Relaxed structures: Ia-3d Y3Al5O12(110) on I4/mcm SrS2(112)

1 cell of Y3Al5O12(110) on 2 of SrS2(112), with [1-11] along [1-31]; the film is strained by +1.9% and −3.8% in the plane and +0.8% along its normal. The learned potential PET-MAD placed the film on the substrate, for up to three pairs of terminations. DFT then relaxed up to 6 Å on each side of the interface, with the rest of the substrate held and the rest of the film rigid, and the same atoms of each slab alone.

The interface (50 Al, 120 O, 56 S, 28 Sr and 30 Y atoms), relaxed in r2SCAN+rVV10:
284
Lattice="5.7617 8.6307 0 -5.7617 8.6307 0 0 0 56" pbc="T T F"
S -1.118 6.473 7.32
S -1.118 15.104 7.32
S -2.055 3.219 8.043
S -2.06 9.733 8.043
S 3.701 9.733 8.043
S -2.055 11.85 8.043
Sr 0.785 4.351 8.137
Sr -4.98 8.599 8.138
Sr 0.781 8.599 8.138
Sr 0.785 12.982 8.137
S -2.721 6.478 8.684
S 3.04 6.478 8.684
S 1.259 2.158 10.216
S 1.259 10.789 10.216
Sr -2.379 4.313 10.899
S 0.512 5.419 10.923
S 0.517 7.526 10.922
Sr -2.377 8.637 10.9
Sr 3.385 8.637 10.9
Sr -2.379 12.944 10.899
S 0.512 14.05 10.923
S 0.517 16.156 10.922
S -0.312 2.159 11.629
S -0.312 10.79 11.629
S -1.953 6.473 13.077
S 3.808 6.473 13.077
Sr 0.14 4.315 13.773
Sr -5.621 8.631 13.773
Sr 0.14 8.631 13.773
S -2.74 9.737 13.773
S 3.021 9.737 13.773
S -2.74 11.84 13.773
S 3.021 11.84 13.773
Sr 0.14 12.946 13.773
S -3.528 6.473 14.47
S 2.234 6.473 14.47
S 0.576 2.158 15.936
S 0.576 10.788 15.936
Sr 2.67 4.315 16.633
S -0.211 5.422 16.633
S -0.211 7.524 16.633
Sr -3.092 8.631 16.633
Sr 2.67 8.631 16.633
Sr 2.67 12.946 16.633
S -0.211 14.053 16.633
S -0.211 16.155 16.633
S -0.998 2.158 17.329
S -0.998 10.788 17.329
S -2.656 6.473 18.795
S 3.106 6.473 18.795
Sr -0.562 4.315 19.492
Sr -0.562 8.631 19.492
Sr 5.199 8.631 19.492
S -3.443 9.737 19.492
S 2.319 9.737 19.492
S -3.443 11.84 19.492
S 2.319 11.84 19.492
Sr -0.562 12.946 19.492
S -4.231 6.473 20.189
S 1.531 6.473 20.189
S -0.152 2.113 21.646
S -0.078 10.788 21.634
S 4.81 7.467 22.256
Sr -3.553 8.626 22.305
Sr 1.883 12.961 22.254
Sr 1.962 4.263 22.378
S -0.936 5.326 22.386
S -0.866 7.435 22.364
Sr 1.9 8.564 22.433
S -1.007 13.993 22.36
S 3.919 10.819 22.911
S -1.645 10.781 23.051
S -3.423 6.373 24.388
S 2.272 6.342 24.724
Sr 5.075 8.966 24.764
S 1.349 2.952 25.237
S -3.694 9.602 25.156
Sr -1.495 4.089 25.289
S 0.513 14.793 25.379
Sr -1.592 12.546 25.652
S 2.398 10.05 25.788
S 1.363 11.893 25.862
S 0.61 6.119 26.042
O 4.439 8.34 26.981
Sr -2.691 7.203 27.109
Al -0.209 15.686 27.36
Y 2.614 7.155 27.467
O -1.383 14.406 27.559
O -1.102 3.791 27.708
O 0.559 1.611 28.051
Y 1.105 3.659 28.077
O -2.264 11.99 28.093
Al 1.322 12.278 28.246
Y 4.112 10.302 28.266
O -4.803 7.406 28.544
O -2.772 9 28.65
O 1.77 10.666 28.608
O 2.423 13.585 28.596
O -1.146 6.512 28.687
Al -2.136 10.552 29.03
O 2.325 5.577 29.066
O 2.848 8.491 29.242
Al -1.674 13.508 29.213
Al -1.605 4.83 29.26
Al -4.54 9.095 29.319
O 0.038 12.832 29.321
Al 1.234 9.36 29.676
O -0.576 9.972 29.71
O 0.138 4.513 30.043
O 5.27 9.328 30.141
O -3.783 10.838 30.102
O -1.987 3.108 30.198
Y -1.608 7.913 30.305
Y 1.261 14.525 30.336
O -1.13 15.042 30.305
Al 1.176 5.907 30.366
O 0.707 7.665 30.365
Al 4.085 8.087 30.46
O -2.25 5.791 30.92
O -3.933 8.107 30.88
O -1.959 12.625 30.982
O 1.627 10.02 31.279
Y -0.18 2.64 31.441
Al 2.713 11.381 31.533
Y -0.195 11.312 31.636
Al -3.035 11.375 31.595
O 1.588 12.654 31.935
O 1.794 5.853 32.051
O 3.52 8.111 32.127
O -2.024 10.056 32.052
Al -4.521 8.049 32.541
Y -1.646 14.553 32.54
Al -1.658 5.922 32.563
O -1.075 7.597 32.596
Y 1.211 8.036 32.618
O 0.636 15.009 32.593
O 1.572 3.147 32.808
O 3.802 10.897 32.817
O 0.08 0.694 32.927
O -0.49 4.667 32.936
O 0.066 9.866 33.456
O -0.498 12.758 33.456
Al 1.224 4.84 33.643
Al -1.656 9.155 33.642
Al 4.106 9.156 33.643
Al 1.224 13.47 33.643
O -2.814 5.551 33.83
O -3.379 8.443 33.829
O 2.949 5.02 34.354
O 2.382 8.978 34.354
O 0.865 6.55 34.471
O 4.466 7.447 34.472
Y -1.657 3.764 34.7
Y -4.538 10.23 34.701
Al 1.226 10.248 34.72
O -2.229 10.704 34.656
O 1.797 11.921 34.657
Al -1.659 12.378 34.719
O 0.644 3.812 35.172
O 4.688 10.186 35.173
O -1.287 8.316 35.337
O 0.854 14.307 35.336
Y -3.097 6.998 35.777
Al -0.218 6.998 35.776
Y 2.665 6.999 35.782
Al -0.215 15.627 35.776
O -1.286 5.682 36.22
O -4.907 8.312 36.22
O 0.649 10.191 36.386
O -1.083 12.436 36.386
Al 1.23 3.746 36.837
Al 4.101 10.249 36.838
Y -1.656 10.228 36.854
O -3.961 10.7 36.896
O 3.528 11.926 36.895
Y 1.225 12.398 36.853
O 0.854 7.447 37.087
O -1.287 15.178 37.086
O 2.382 5.026 37.2
O 2.947 8.971 37.2
O -3.38 5.559 37.727
O -2.813 8.436 37.727
Al -1.657 4.84 37.913
Al -4.537 9.155 37.913
Al 1.225 9.155 37.913
Al -1.656 13.47 37.913
O -0.498 1.243 38.1
O 0.067 4.12 38.1
O -0.499 9.342 38.627
O 0.067 13.285 38.626
O 1.595 10.863 38.741
O -2.028 11.764 38.741
O -1.08 6.385 38.93
O 0.648 16.241 38.931
Y 1.224 5.912 38.972
Al -1.651 8.062 38.99
Y 4.105 8.082 38.973
Al 1.219 14.565 38.99
O 3.53 5.876 39.44
O 1.798 8.12 39.44
O -2.026 3.998 39.606
O -4.166 9.997 39.606
Y -0.216 2.683 40.047
Y -0.215 11.315 40.044
Al -3.098 11.313 40.051
Al 2.667 11.312 40.05
O 1.594 4.002 40.491
O 3.736 9.994 40.49
O -2.237 8.124 40.655
O 1.806 14.501 40.654
Y -1.657 5.915 41.125
Y -4.537 8.081 41.125
Al 1.222 8.062 41.107
Al -1.654 14.565 41.108
O 0.651 6.389 41.171
O 4.678 7.607 41.169
O -2.016 10.864 41.355
O 1.585 11.762 41.355
O 0.068 9.334 41.472
O -0.499 13.294 41.471
O 0.066 1.235 41.997
O -0.498 4.127 41.997
Al 1.224 4.839 42.184
Al -1.656 9.156 42.184
Al 4.106 9.155 42.183
Al 1.224 13.471 42.184
O 2.947 5.551 42.371
O 2.382 8.443 42.37
O -2.813 5.02 42.895
O -3.379 8.978 42.895
O -1.296 7.447 43.013
O 0.865 15.181 43.012
O 1.809 3.297 43.206
Y 1.177 10.25 43.219
Al -1.643 3.769 43.297
Al -4.519 10.251 43.253
O 3.465 10.73 43.26
Y -1.67 12.382 43.29
O -1.064 10.18 43.721
O 0.89 5.711 43.846
O 4.492 8.362 43.828
O 0.679 12.38 43.819
Y 2.667 7.043 44.202
Al -0.197 6.993 44.261
Al -0.193 15.701 44.295
Y -3.097 6.947 44.39
O 0.842 8.362 44.67
O -1.328 14.432 44.693
O 0.646 1.517 44.892
O -0.988 3.822 44.928
Y 4.217 10.195 45.346
Al -1.648 10.217 45.438
O -2.203 11.897 45.422
Y 1.343 3.63 45.491
O -4.908 7.437 45.611
Al 1.121 12.466 45.553
O -1.128 6.512 45.651
O -2.78 8.885 45.709
O 2.411 13.64 45.792
O 2.891 8.456 46.129
O 1.776 10.817 46.06
O 2.388 5.576 46.255
Al 1.119 9.021 46.363
Al -1.568 13.967 46.437
Al -1.623 4.834 46.508
Al -4.468 9.014 46.557
O -0.059 13.134 46.633
O -0.507 9.711 46.659
O -1.792 3.084 47.187
O 5.286 9.245 47.179
O -4.235 10.802 47.233
Al 1.081 6.062 47.26
O 0.192 4.602 47.374
Y -1.714 7.929 47.509
O 0.719 7.673 47.596
Al 3.858 8.274 47.629
O 4.377 6.599 47.725
Y 1.401 14.426 47.837
O -2.131 5.87 47.921
Al 2.445 11.146 47.926
O -3.829 8.057 48.003
Y -0.15 2.454 48.348
O 3.068 9.605 48.564
O 1.678 12.444 48.685

The strained slab of Ia-3d Y3Al5O12(110) alone (50 Al, 120 O and 30 Y atoms), relaxed in r2SCAN+rVV10:
200
Lattice="5.7617 8.6307 0 -5.7617 8.6307 0 0 0 35.84" pbc="T T F"
O 4.238 8.349 7.013
Al -0.354 15.868 7.628
Y 2.575 7.116 7.794
O -1.393 14.501 7.783
O -0.889 3.678 8.001
O 0.689 1.447 8.069
Y 4.281 10.275 8.352
O 1.759 10.526 8.395
O -2.228 11.994 8.376
Y 1.229 3.486 8.492
O -4.826 7.347 8.677
Al 1.452 12.178 8.718
O -3.225 4.845 8.814
O -2.658 8.901 8.78
O -0.491 6.231 9.147
Al -2.038 10.461 9.113
O 2.294 5.558 9.221
Al -1.476 4.688 9.437
O 2.916 8.514 9.38
Al -4.405 8.998 9.401
Al -1.656 13.467 9.396
O 0.093 12.78 9.58
Al 1.275 9.385 9.791
O -0.491 9.978 9.821
O -0.425 0.669 10.223
O -3.748 10.729 10.227
O -2.012 3.014 10.332
Y -1.518 7.834 10.341
O 0.281 4.237 10.362
Al 0.957 5.917 10.401
O 0.802 7.78 10.536
Y 1.317 14.545 10.485
O -1.125 15.033 10.45
Al 4.137 8.089 10.62
O -2.189 5.75 11.039
O -3.877 8.06 11.016
O -1.971 12.64 11.158
O 1.649 10.11 11.348
Y -0.176 2.523 11.647
Al -3.043 11.361 11.712
Al 2.734 11.412 11.723
Y -0.201 11.317 11.802
O 1.723 5.87 12.148
O 1.61 12.676 12.095
O -2.009 10.065 12.191
O 3.533 8.13 12.262
Al -1.643 5.918 12.707
O -1.072 7.596 12.702
Al -4.494 8.027 12.676
Y 1.217 8.019 12.749
Y -1.679 14.537 12.662
O 0.632 15.004 12.722
O 1.578 3.112 12.955
O 3.798 10.883 12.992
O 0.088 0.658 13.063
O -0.499 4.649 13.104
O 0.07 9.862 13.596
O -0.495 12.754 13.596
Al 1.228 4.837 13.782
Al -1.653 9.151 13.782
Al 4.109 9.152 13.783
Al 1.228 13.466 13.783
O -2.811 5.547 13.97
O -3.376 8.439 13.969
O 2.952 5.016 14.494
O 2.386 8.974 14.494
O 0.868 6.546 14.611
O 4.469 7.444 14.612
Y -1.653 3.76 14.84
Y -4.534 10.226 14.84
O -2.225 10.7 14.796
O 1.801 11.917 14.796
Al 1.229 10.244 14.859
Al -1.655 12.374 14.859
O 0.647 3.808 15.312
O 4.692 10.182 15.313
O -1.284 8.313 15.476
O 0.857 14.304 15.476
Y -3.093 6.994 15.917
Al -0.214 6.994 15.916
Y 2.669 6.995 15.921
Al -0.211 15.623 15.916
O -1.282 5.678 16.36
O -4.903 8.308 16.36
O 0.652 10.188 16.526
O -1.079 12.432 16.526
Al 1.233 3.742 16.976
Y -1.653 10.224 16.993
Al 4.104 10.246 16.977
O -3.957 10.696 17.035
O 3.532 11.922 17.035
Y 1.228 12.394 16.993
O 0.858 7.444 17.226
O -1.283 15.175 17.226
O 2.386 5.022 17.34
O 2.951 8.967 17.34
O -3.377 5.555 17.867
O -2.81 8.433 17.866
Al -1.653 4.837 18.052
Al -4.533 9.151 18.052
Al 1.228 9.152 18.053
Al -1.653 13.466 18.053
O -0.495 1.239 18.24
O 0.07 4.116 18.24
O -0.496 9.338 18.767
O 0.07 13.281 18.766
O 1.599 10.859 18.881
O -2.024 11.76 18.881
Y 1.228 5.909 19.112
O -1.076 6.381 19.07
Al -1.647 8.058 19.13
Y 4.108 8.078 19.113
Al 1.223 14.561 19.13
O 0.651 16.238 19.07
O 3.534 5.872 19.58
O 1.802 8.117 19.58
O -2.023 3.995 19.745
O -4.163 9.993 19.746
Y -0.212 2.679 20.187
Al -3.095 11.31 20.191
Y -0.212 11.311 20.184
Al 2.671 11.309 20.19
O 1.598 3.998 20.631
O 3.739 9.99 20.63
O -2.234 8.12 20.795
O 1.81 14.497 20.794
Al 1.225 8.058 21.247
Al -1.651 14.561 21.248
Y -1.653 5.911 21.265
O 0.655 6.385 21.31
O 4.682 7.604 21.309
Y -4.533 8.077 21.265
O -2.012 10.86 21.495
O 1.589 11.758 21.495
O 0.072 9.331 21.612
O -0.496 13.29 21.611
O 0.07 1.232 22.137
O -0.495 4.123 22.137
Al 1.228 4.835 22.324
Al -1.652 9.152 22.324
Al 4.109 9.151 22.323
Al 1.228 13.467 22.323
O 2.951 5.547 22.511
O 2.386 8.439 22.51
O -2.809 5.016 23.035
O -3.376 8.974 23.035
O -1.292 7.444 23.153
O 0.868 15.177 23.152
O 1.813 3.293 23.346
Al -1.639 3.765 23.437
Al -4.516 10.248 23.393
Y 1.181 10.246 23.359
O 3.468 10.727 23.399
Y -1.666 12.378 23.43
O -1.06 10.176 23.861
O 0.893 5.707 23.986
O 4.495 8.358 23.968
O 0.682 12.377 23.958
Y 2.67 7.039 24.341
Al -0.194 6.989 24.401
Al -0.19 15.697 24.434
Y -3.093 6.943 24.53
O 0.845 8.358 24.809
O -1.325 14.428 24.833
O 0.65 1.514 25.032
O -0.984 3.818 25.068
Y 4.221 10.191 25.486
Y 1.347 3.626 25.631
Al -1.644 10.213 25.578
O -2.2 11.893 25.562
Al 1.125 12.462 25.693
O -1.124 6.508 25.791
O -4.904 7.433 25.751
O -2.776 8.881 25.849
O 2.414 13.636 25.932
O 1.779 10.814 26.2
O 2.895 8.452 26.269
O 2.391 5.572 26.395
Al 1.123 9.018 26.503
Al -1.62 4.83 26.648
Al -1.564 13.963 26.576
Al -4.464 9.011 26.696
O -0.503 9.708 26.799
O -0.055 13.131 26.773
O -1.789 3.08 27.327
O 5.29 9.241 27.319
Al 1.085 6.059 27.4
O -4.231 10.798 27.373
O 0.196 4.598 27.514
Y -1.71 7.925 27.649
O 0.723 7.67 27.736
Al 3.861 8.271 27.769
O 4.38 6.595 27.865
Y 1.405 14.422 27.977
O -2.127 5.866 28.061
O -3.825 8.053 28.143
Al 2.449 11.142 28.066
Y -0.147 2.45 28.488
O 3.071 9.602 28.703
O 1.682 12.44 28.825
